Relaxed crystal structures

LiGdZn2Ge2 (P-3m1), relaxed in r2SCAN:
{"group": "P-3m1", "cell": {"a": 4.222, "c": 6.921}, "sites": [["Gd", "1a", 0, 0, 0], ["Li", "1b", 0, 0, 0.5], ["Zn", "2d", "1/3", "2/3", 0.6691], ["Ge", "2d", "1/3", "2/3", 0.2559]]}
